Relaxed surfaces of GaAl3AsSb3 (Pmn21)

Miller indices refer to the conventional cell with roughly a = 8.5 Å, b = 7.3 Å, c = 7.0 Å. A slab's termination, or an adsorbate's site, needn't be the most stable one. Unless it was free, the lattice is the bulk crystal's, which may come from another functional.

A (100) slab (12 Al, 4 As, 4 Ga and 12 Sb atoms), relaxed in r2SCAN+rVV10 with the first 16 atoms held:
32
Lattice="6.9984 0 0 0 7.3482 0 0 0 29.2414" pbc="T T F"
Al 3.552 1.062 11.385
Sb 0.884 1.176 11.385
As 4.395 6.098 11.385
Ga 6.873 6.085 11.385
Al 3.553 4.952 13.402
Sb 4.388 2.428 13.499
Sb 0.889 4.92 13.515
Al 0.054 2.396 13.612
As 0.896 1.25 15.629
Ga 3.374 1.263 15.629
Sb 4.384 6.172 15.629
Al 0.053 6.287 15.629
Al 0.054 2.396 17.646
Sb 0.889 4.92 17.744
Sb 4.388 2.428 17.759
Al 3.553 4.952 17.857
Sb 4.3 6.007 6.931
As 0.834 1.324 7.019
Ga 3.106 0.85 7.639
Al 6.748 6.626 7.646
Al 0.066 2.341 9.114
Sb 0.895 4.877 9.245
Sb 4.391 2.458 9.257
Al 3.577 5.011 9.31
Sb 0.909 1.137 19.839
As 4.403 6.118 19.881
Al 3.597 1.129 19.969
Ga 6.906 6.018 19.959
Al 3.28 4.559 21.4
Al 6.777 2.837 21.512
Sb 4.328 2.309 22.256
Sb 0.853 5.094 22.267

A (010) slab (12 Al, 4 As, 4 Ga and 12 Sb atoms), relaxed in r2SCAN+rVV10:
32
Lattice="6.9984 0 0 0 8.4892 0 0 0 26.8531" pbc="T T F"
Sb 0.746 0 6.931
As 0.843 4.245 7.152
Al 3.16 0 7.778
Ga 3.055 4.245 7.931
Al 0.21 2.205 8.385
Al 0.21 6.284 8.385
Sb 4.487 2.139 8.515
Sb 4.487 6.351 8.515
Sb 0.929 2.121 10.968
Sb 0.929 6.368 10.968
Al 3.596 2.025 11.064
Al 3.596 6.464 11.064
Ga 6.933 0 12.146
As 4.454 0 12.187
Al 0.12 4.245 12.34
Sb 4.445 4.245 12.275
Al 3.619 0 14.513
Sb 0.946 0 14.578
As 0.954 4.245 14.666
Ga 3.434 4.245 14.707
Al 0.097 2.22 15.789
Al 0.097 6.27 15.789
Sb 4.428 2.124 15.885
Sb 4.428 6.366 15.885
Sb 0.987 2.106 18.338
Sb 0.987 6.383 18.338
Al 3.709 2.039 18.468
Al 3.709 6.45 18.468
Ga 6.554 0 18.923
Al 6.659 4.245 19.076
As 4.342 0 19.701
Sb 4.246 4.245 19.922

A (110) slab (12 Al, 4 As, 4 Ga and 12 Sb atoms), relaxed in r2SCAN+rVV10:
32
Lattice="6.9984 0 0 0 11.2278 0 0 0 24.5236" pbc="T T F"
As 4.394 10.477 7.041
Sb 0.877 7.842 7.463
Ga 6.651 10.107 7.746
Al 3.319 8.599 8.076
Sb 4.287 3.329 8.201
Al 3.719 0.795 8.837
Sb 1.001 0.761 8.985
Al 6.701 3.05 9.041
Sb 4.462 7.181 9.982
Al 0.144 7.368 9.995
Al 3.654 4.652 10.427
Sb 0.973 4.864 10.444
Sb 4.46 0.006 11.29
Al 0.136 11.101 11.385
As 0.962 8.821 11.834
Ga 3.447 8.842 11.795
As 4.461 4.007 12.69
Ga 6.946 3.986 12.728
Al 3.635 1.727 13.139
Sb 0.961 1.594 13.234
Sb 4.472 7.964 14.079
Al 0.155 8.176 14.096
Al 3.643 5.46 14.528
Sb 0.963 5.647 14.541
Sb 4.5 0.839 15.539
Al 3.202 9.777 15.482
Al 0.22 0.805 15.687
Sb 0.788 9.499 16.323
Al 6.818 4.228 16.448
Ga 3.152 2.72 16.777
Sb 4.376 4.985 17.06
As 0.895 2.351 17.483

A (120) slab (24 Al, 8 As, 8 Ga and 24 Sb atoms), relaxed in r2SCAN+rVV10:
64
Lattice="6.9984 0 0 0 18.5004 0 0 0 27.5047" pbc="T T F"
Sb 0.835 15.846 7.005
Sb 4.353 0.237 7.316
Al 3.25 16.422 7.781
Sb 0.859 4.764 7.871
Al 6.773 18.019 7.996
As 4.391 7.356 8.276
Al 3.304 5.256 8.696
Ga 6.672 6.853 8.847
As 0.863 12.102 8.806
Al 0.207 14.436 9.202
Sb 4.493 14.595 9.228
Ga 3.088 12.412 9.531
Al 3.634 0.851 9.816
Sb 0.955 1.005 9.826
Al 0.134 3.536 10.133
Sb 4.451 3.382 10.158
Al 3.607 8.178 10.446
Sb 0.933 8.32 10.614
Al 0.122 10.883 10.79
Sb 4.446 10.673 10.931
Sb 0.944 15.575 11.523
Al 3.617 15.687 11.537
As 4.459 18 11.733
Ga 6.943 18.001 11.761
As 0.949 4.402 12.315
Ga 3.431 4.41 12.394
Al 0.111 6.712 12.611
Sb 4.438 6.838 12.602
Sb 0.938 11.695 13.205
Al 3.605 11.58 13.32
Sb 4.454 14.111 13.522
Al 0.126 14.185 13.64
Al 3.625 0.42 13.864
Sb 0.954 0.494 13.982
Al 0.105 3.025 14.185
Sb 4.437 2.91 14.3
Sb 0.939 7.767 14.903
Al 3.61 7.893 14.894
Ga 6.931 10.195 15.111
As 4.448 10.203 15.189
Ga 3.444 15.104 15.743
As 0.96 15.105 15.772
Al 0.118 17.418 15.967
Sb 4.443 17.53 15.982
Sb 0.947 3.932 16.574
Al 3.621 3.722 16.715
Sb 4.432 6.285 16.891
Al 0.107 6.427 17.059
Sb 0.952 11.223 17.347
Al 3.633 11.069 17.372
Sb 4.454 13.6 17.679
Al 0.135 13.754 17.689
Ga 6.587 2.193 17.973
Sb 0.994 0.01 18.277
Al 3.706 0.169 18.303
As 4.362 2.503 18.699
Ga 3.173 7.752 18.657
Al 6.803 9.349 18.809
As 0.892 7.249 19.229
Al 3.274 15.087 19.509
Sb 4.358 9.841 19.634
Al 6.749 16.684 19.724
Sb 0.854 14.368 20.189
Sb 4.334 17.259 20.5
